Relaxed structures: Pnnm CaCl2(010) on Cm B4C(010)

3 cells of CaCl2(010) on 2 of B4C(010), with [101] along [101]; the film is strained by +4.2% and −3.8% in the plane and −0.5% along its normal. The learned potential PET-MAD placed the film on the substrate, for up to three pairs of terminations. DFT then relaxed up to 6 Å on each side of the interface, with the rest of the substrate held and the rest of the film rigid, and the same atoms of each slab alone.

The interface (144 B, 36 C, 18 Ca and 36 Cl atoms), relaxed in r2SCAN+rVV10:
234
Lattice="0.8306 7.6664 0 -10.0826 0 0 0 0 50.4" pbc="T T F"
B -7.078 4.873 7.246
B -2.037 4.873 7.246
B -5.673 5.702 7.238
B -0.632 5.702 7.238
B -5.674 4.168 7.772
B -0.633 4.168 7.772
B -7.071 6.408 7.782
B -2.03 6.408 7.782
B -6.783 1.477 8.3
B -1.742 1.477 8.3
B -7.187 3.764 8.548
B -2.145 3.764 8.548
B -5.524 6.823 8.534
B -0.483 6.823 8.534
C -8.024 5.303 8.578
B -4.579 5.272 8.558
C -2.983 5.303 8.578
B 0.462 5.272 8.558
C -5.774 0.559 8.66
C -0.733 0.559 8.66
C -7.809 2.388 8.652
C -2.768 2.388 8.652
B -5.618 4.009 9.494
B -0.577 4.009 9.494
B -7.111 6.585 9.491
B -2.07 6.585 9.491
B -5 1.019 9.908
B 0.041 1.019 9.908
B -8.55 1.908 9.916
B -3.508 1.908 9.916
B -7.123 4.847 9.997
B -2.081 4.847 9.997
B -5.606 5.761 9.981
B -0.565 5.761 9.981
B -8.56 0.198 10.459
B -3.519 0.198 10.459
B -5.004 2.723 10.466
B 0.037 2.723 10.466
B -5.045 0.007 11.355
B -0.004 0.007 11.355
B -7.541 1.413 11.358
B -2.5 1.413 11.358
C -5.901 1.499 11.363
C -0.86 1.499 11.363
B -8.512 2.926 11.351
B -3.47 2.926 11.351
C -7.828 4.381 11.358
C -2.786 4.381 11.358
B -8.908 5.317 11.402
B -3.866 5.317 11.402
C -4.94 6.261 11.351
C 0.101 6.261 11.351
B -8.553 0.189 12.264
B -3.511 0.189 12.264
B -5.011 2.734 12.255
B 0.03 2.734 12.255
B -7.108 4.849 12.714
B -2.067 4.849 12.714
B -5.611 5.756 12.728
B -0.57 5.756 12.728
B -5.003 1.016 12.791
B 0.039 1.016 12.791
B -8.547 1.923 12.778
B -3.506 1.923 12.778
B -5.617 4.022 13.242
B -0.575 4.022 13.242
B -7.117 6.567 13.251
B -2.075 6.567 13.251
C -5.735 0.557 14.151
C -0.693 0.557 14.151
B -6.824 1.486 14.151
B -1.782 1.486 14.151
C -7.887 2.435 14.151
C -2.846 2.435 14.151
B -7.147 3.832 14.151
B -2.106 3.832 14.151
C -8.003 5.339 14.151
B -4.614 5.252 14.151
C -2.962 5.339 14.151
B 0.427 5.252 14.151
B -5.578 6.772 14.151
B -0.537 6.772 14.151
B -5.617 4.022 15.059
B -0.575 4.022 15.059
B -7.117 6.567 15.051
B -2.075 6.567 15.051
B -5.003 1.016 15.51
B 0.039 1.016 15.51
B -8.547 1.923 15.524
B -3.506 1.923 15.524
B -7.108 4.849 15.587
B -2.067 4.849 15.587
B -5.611 5.756 15.573
B -0.57 5.756 15.573
B -8.553 0.189 16.038
B -3.511 0.189 16.038
B -5.011 2.734 16.046
B 0.03 2.734 16.046
B -7.55 1.418 16.947
B -2.509 1.418 16.947
C -5.897 1.506 16.947
C -0.856 1.506 16.947
B -8.514 2.938 16.947
B -3.473 2.938 16.947
C -7.84 4.39 16.947
C -2.799 4.39 16.947
B -8.929 5.319 16.947
B -3.888 5.319 16.947
C -4.951 6.268 16.947
C 0.09 6.268 16.947
B -4.211 7.665 16.947
B 0.83 7.665 16.947
B -5.011 2.734 17.847
B 0.03 2.734 17.847
B -8.553 0.189 17.855
B -3.511 0.189 17.855
B -7.108 4.849 18.306
B -2.067 4.849 18.306
B -5.611 5.756 18.32
B -0.57 5.756 18.32
B -5.003 1.016 18.383
B 0.039 1.016 18.383
B -8.547 1.923 18.369
B -3.506 1.923 18.369
B -5.617 4.022 18.834
B -0.575 4.022 18.834
B -7.117 6.567 18.842
B -2.075 6.567 18.842
C -5.734 0.556 19.744
C -0.691 0.555 19.744
B -6.825 1.484 19.728
B -1.777 1.495 19.738
C -7.881 2.437 19.735
C -2.842 2.449 19.737
B -2.11 3.85 19.746
B -4.612 5.248 19.742
C -8.002 5.343 19.743
C -2.965 5.338 19.734
B 0.431 5.252 19.746
B -5.582 6.763 19.748
B -0.534 6.761 19.747
B -7.149 3.844 19.756
B -0.586 4.029 20.635
B -2.075 6.543 20.611
B -5.619 4.031 20.656
B -7.105 6.548 20.653
B -5.011 1.032 21.1
B 0.057 0.98 21.105
B -8.532 1.919 21.101
B -3.49 1.939 21.104
B -7.114 4.842 21.241
B -2.071 4.85 21.216
B -5.604 5.739 21.186
B -0.566 5.748 21.194
B -3.499 0.172 21.535
B -8.536 0.182 21.643
B 0.019 2.745 21.597
B -5.013 2.738 21.659
B -2.463 1.395 22.465
C -5.904 1.489 22.535
C -0.857 1.458 22.489
B -8.5 2.961 22.502
C -7.884 4.379 22.519
C -4.89 6.229 22.466
B -9.256 7.562 22.531
B -4.239 7.585 22.504
B -7.538 1.438 22.555
B -3.396 2.978 22.596
C -2.782 4.397 22.552
C 0.063 6.226 22.569
B -8.947 5.291 22.689
B -3.86 5.306 22.762
B -3.534 0.238 23.239
B 0.098 2.606 23.322
B -8.571 0.255 23.45
B -4.95 2.596 23.439
B -3.51 1.738 23.788
B -4.911 0.935 23.876
B -0.019 1.013 23.885
B -8.656 1.921 23.867
Ca -1.479 5.64 24.541
Cl -7.024 6.807 24.723
Cl -5.402 3.765 24.803
Ca -7.998 4.25 25.299
Cl -0.933 0.506 25.37
Ca -5.211 1.063 26.579
Cl -0.311 4.29 26.607
Cl -3.315 6.318 26.654
Cl -7.648 1.893 26.97
Cl -6.797 5.489 27.734
Cl -3.724 2.861 27.836
Cl -0.901 0.195 28.375
Ca -1.234 2.76 28.931
Ca -8.458 0.148 28.978
Ca -4.394 5.265 28.996
Cl -5.839 0.07 30.058
Cl -8.923 2.626 30.058
Cl -1.924 5.181 30.058
Cl -2.339 1.346 31.107
Cl -5.423 3.902 31.107
Cl -8.507 6.457 31.107
Ca -4.82 1.47 32.192
Ca -7.904 4.026 32.192
Ca -0.905 6.581 32.192
Cl -7.302 1.592 33.275
Cl -0.304 4.147 33.275
Cl -3.388 6.702 33.275
Cl -0.719 0.316 34.328
Cl -3.804 2.871 34.328
Cl -6.887 5.427 34.328
Ca -8.321 0.194 35.411
Ca -1.322 2.749 35.411
Ca -4.406 5.304 35.411
Cl -5.839 0.07 36.496
Cl -8.923 2.626 36.496
Cl -1.924 5.181 36.496
Cl -2.339 1.346 37.545
Cl -5.423 3.902 37.545
Cl -8.507 6.457 37.545
Ca -4.824 1.47 38.625
Ca -7.908 4.026 38.625
Ca -0.909 6.581 38.625
Cl -7.351 1.543 39.612
Cl -0.352 4.099 39.612
Cl -3.436 6.654 39.612
Cl -0.798 0.183 40.85
Cl -3.882 2.738 40.85
Cl -6.966 5.294 40.85
Ca -8.283 0.193 41.773
Ca -1.284 2.748 41.773
Ca -4.368 5.304 41.773
Cl -9.13 2.305 43.079
Cl -2.131 4.86 43.079
Cl -5.215 7.416 43.079

The strained slab of Pnnm CaCl2(010) alone (18 Ca and 36 Cl atoms), relaxed in r2SCAN+rVV10:
54
Lattice="0.8306 7.6664 0 -10.0826 0 0 0 0 32" pbc="T T F"
Cl -2.416 1.069 6.727
Cl -5.508 3.613 6.717
Cl -8.594 6.17 6.718
Ca -4.659 1.506 8.031
Ca -7.741 4.063 8.028
Ca -0.746 6.614 8.028
Cl -3.347 6.6 8.945
Cl -7.259 1.495 8.953
Cl -0.257 4.05 8.954
Cl -0.642 0.299 10.189
Cl -3.727 2.857 10.191
Cl -6.808 5.413 10.188
Ca -8.201 0.226 11.181
Ca -1.202 2.78 11.181
Ca -4.285 5.337 11.182
Cl -5.715 0.102 12.262
Cl -8.799 2.657 12.262
Cl -1.8 5.213 12.262
Cl -2.215 1.378 13.31
Cl -5.299 3.933 13.31
Cl -8.383 6.489 13.31
Ca -4.696 1.502 14.396
Ca -7.78 4.057 14.396
Ca -0.781 6.613 14.396
Cl -7.178 1.623 15.479
Cl -0.18 4.179 15.479
Cl -3.264 6.734 15.479
Cl -0.596 0.348 16.532
Cl -3.68 2.903 16.532
Cl -6.764 5.458 16.532
Ca -8.197 0.225 17.615
Ca -1.198 2.781 17.615
Ca -4.282 5.336 17.615
Cl -5.715 0.102 18.7
Cl -8.799 2.657 18.7
Cl -1.8 5.213 18.7
Cl -2.215 1.378 19.748
Cl -5.299 3.933 19.748
Cl -8.383 6.489 19.748
Ca -4.7 1.502 20.828
Ca -7.784 4.057 20.828
Ca -0.786 6.613 20.828
Cl -7.227 1.575 21.815
Cl -0.229 4.13 21.815
Cl -3.312 6.686 21.815
Cl -0.674 0.214 23.054
Cl -3.758 2.77 23.054
Cl -6.842 5.325 23.054
Ca -8.159 0.225 23.977
Ca -1.16 2.78 23.977
Ca -4.244 5.335 23.977
Cl -9.006 2.336 25.283
Cl -2.007 4.892 25.283
Cl -5.091 7.447 25.283

The interface (144 B, 36 C, 18 Ca and 36 Cl atoms), relaxed in r2SCAN+rVV10:
234
Lattice="0.8306 7.6664 0 -10.0826 0 0 0 0 50.4" pbc="T T F"
B -8.148 0.155 7.07
B -3.107 0.155 7.07
B -8.437 1.666 7.318
B -3.396 1.666 7.318
B -9.61 0.518 7.699
B -4.569 0.518 7.699
B -7.136 6.344 7.812
B -2.095 6.344 7.812
B -7.037 1.214 8.163
B -1.996 1.214 8.163
C -7.85 2.494 8.464
C -2.809 2.494 8.464
C -5.767 0.466 8.555
C -0.726 0.466 8.555
B -7.181 3.897 8.619
B -2.14 3.897 8.619
C -8.033 5.29 8.616
C -2.992 5.29 8.616
B -5.606 6.657 8.608
B -0.565 6.657 8.608
B -4.647 5.214 8.728
B 0.395 5.214 8.728
B -5.651 4.025 9.492
B -0.61 4.025 9.492
B -7.118 6.535 9.564
B -2.076 6.535 9.564
B -5.028 1.012 9.913
B 0.013 1.012 9.913
B -8.519 1.953 9.903
B -3.478 1.953 9.903
B -7.12 4.85 10.072
B -2.079 4.85 10.072
B -5.651 5.741 10.08
B -0.61 5.741 10.08
B -5.026 2.73 10.434
B 0.015 2.73 10.434
B -8.549 0.205 10.45
B -3.508 0.205 10.45
B -7.539 1.423 11.34
B -2.498 1.423 11.34
C -5.902 1.492 11.34
C -0.86 1.492 11.34
B -5.047 0.014 11.36
B -0.006 0.014 11.36
B -8.513 2.927 11.356
B -3.472 2.927 11.356
C -7.85 4.367 11.398
C -2.809 4.367 11.398
B -8.925 5.31 11.4
B -3.884 5.31 11.4
C -4.933 6.282 11.389
C 0.108 6.282 11.389
B -8.553 0.189 12.267
B -3.511 0.189 12.267
B -5.011 2.734 12.258
B 0.03 2.734 12.258
B -7.108 4.849 12.717
B -2.067 4.849 12.717
B -5.611 5.756 12.731
B -0.57 5.756 12.731
B -5.003 1.016 12.794
B 0.039 1.016 12.794
B -8.547 1.923 12.781
B -3.506 1.923 12.781
B -5.617 4.022 13.245
B -0.575 4.022 13.245
B -7.117 6.567 13.254
B -2.075 6.567 13.254
C -5.735 0.557 14.154
C -0.693 0.557 14.154
B -6.824 1.486 14.154
B -1.782 1.486 14.154
C -7.887 2.435 14.154
C -2.846 2.435 14.154
B -7.147 3.832 14.154
B -2.106 3.832 14.154
C -8.003 5.339 14.154
B -4.614 5.252 14.154
C -2.962 5.339 14.154
B 0.427 5.252 14.154
B -5.578 6.772 14.154
B -0.537 6.772 14.154
B -5.617 4.022 15.062
B -0.575 4.022 15.062
B -7.117 6.567 15.054
B -2.075 6.567 15.054
B -5.003 1.016 15.513
B 0.039 1.016 15.513
B -8.547 1.923 15.527
B -3.506 1.923 15.527
B -7.108 4.849 15.59
B -2.067 4.849 15.59
B -5.611 5.756 15.576
B -0.57 5.756 15.576
B -8.553 0.189 16.041
B -3.511 0.189 16.041
B -5.011 2.734 16.049
B 0.03 2.734 16.049
B -7.55 1.418 16.95
B -2.509 1.418 16.95
C -5.897 1.506 16.95
C -0.856 1.506 16.95
B -8.514 2.938 16.95
B -3.473 2.938 16.95
C -7.84 4.39 16.95
C -2.799 4.39 16.95
B -8.929 5.319 16.95
B -3.888 5.319 16.95
C -4.951 6.268 16.95
C 0.09 6.268 16.95
B -4.211 7.665 16.95
B 0.83 7.665 16.95
B -5.011 2.734 17.85
B 0.03 2.734 17.85
B -8.553 0.189 17.858
B -3.511 0.189 17.858
B -7.108 4.849 18.309
B -2.067 4.849 18.309
B -5.611 5.756 18.323
B -0.57 5.756 18.323
B -5.003 1.016 18.386
B 0.039 1.016 18.386
B -8.547 1.923 18.372
B -3.506 1.923 18.372
B -5.617 4.022 18.837
B -0.575 4.022 18.837
B -7.117 6.567 18.845
B -2.075 6.567 18.845
C -5.765 0.54 19.706
C -0.72 0.54 19.704
B -6.849 1.476 19.725
B -1.803 1.474 19.717
C -7.88 2.458 19.722
C -2.83 2.457 19.723
B -7.146 3.848 19.744
B -2.105 3.854 19.762
C -8.002 5.343 19.756
B -4.606 5.259 19.759
C -2.959 5.341 19.771
B 0.432 5.259 19.763
B -5.583 6.759 19.751
B -0.545 6.761 19.754
B -5.617 4.041 20.634
B -0.577 4.049 20.671
B -7.125 6.56 20.666
B -2.085 6.564 20.675
B -5.005 1.01 21.013
B 0.038 1.011 21.009
B -8.585 1.905 21.033
B -3.533 1.899 21.034
B -7.132 4.849 21.19
B -2.095 4.86 21.24
B -5.579 5.764 21.201
B -0.539 5.778 21.212
B -4.979 2.712 21.487
B 0.034 2.703 21.542
B -8.593 0.191 21.586
B -3.549 0.192 21.606
B -7.608 1.367 22.402
B -2.553 1.396 22.42
B -5.088 0.046 22.475
B -0.049 0.069 22.478
C -5.957 1.441 22.508
C -0.906 1.456 22.484
B -8.53 2.804 22.519
B -3.513 2.836 22.512
C -7.845 4.32 22.559
C -2.802 4.351 22.617
C -4.927 6.293 22.642
C 0.161 6.327 22.651
B -9.106 5.063 23.021
B -4.118 5.016 23.063
B -5.134 2.675 23.205
B -0.02 2.486 23.309
B -6.634 4.265 23.426
B -1.778 4.246 23.767
B -0.444 5.461 23.77
B -5.512 5.635 23.92
B -0.061 3.991 23.996
B -5.243 4.035 24.119
Ca -6.902 1.822 25.325
Cl -2.534 3.688 25.495
Cl -5.814 6.693 25.49
Cl -9.431 1.108 25.817
Ca -3.338 6.214 26.64
Ca -0.029 3.526 26.704
Cl -4.644 1.165 27.117
Cl -7.491 3.78 27.155
Cl -0.78 6.12 27.377
Cl -4.247 4.72 28.597
Cl -1.25 2.22 28.691
Cl -7.305 7.257 28.656
Ca -3.771 2.208 29.594
Ca -6.801 4.854 29.6
Ca 0.299 7.395 29.562
Cl -6.207 2.371 30.659
Cl -9.291 4.926 30.659
Cl -2.293 7.482 30.659
Cl -9.707 1.095 31.708
Cl -2.709 3.651 31.708
Cl -5.793 6.206 31.708
Ca -7.226 0.971 32.793
Ca -0.228 3.526 32.793
Ca -3.312 6.082 32.793
Cl -4.744 0.85 33.876
Cl -7.828 3.405 33.876
Cl -0.829 5.96 33.876
Cl -1.244 2.125 34.929
Cl -4.328 4.681 34.929
Cl -7.412 7.236 34.929
Ca -3.726 2.248 36.013
Ca -6.81 4.803 36.013
Ca 0.189 7.359 36.013
Cl -6.207 2.371 37.097
Cl -9.291 4.926 37.097
Cl -2.293 7.482 37.097
Cl -9.707 1.095 38.146
Cl -2.709 3.651 38.146
Cl -5.793 6.206 38.146
Ca -7.222 0.971 39.226
Ca -0.224 3.526 39.226
Ca -3.308 6.082 39.226
Cl -4.695 0.898 40.213
Cl -7.779 3.454 40.213
Cl -0.781 6.009 40.213
Cl -1.166 2.259 41.451
Cl -4.25 4.814 41.451
Cl -7.333 7.369 41.451
Ca -3.763 2.248 42.374
Ca -6.847 4.804 42.374
Ca 0.151 7.359 42.374
Cl -2.916 0.137 43.68
Cl -6 2.692 43.68
Cl -9.084 5.247 43.68
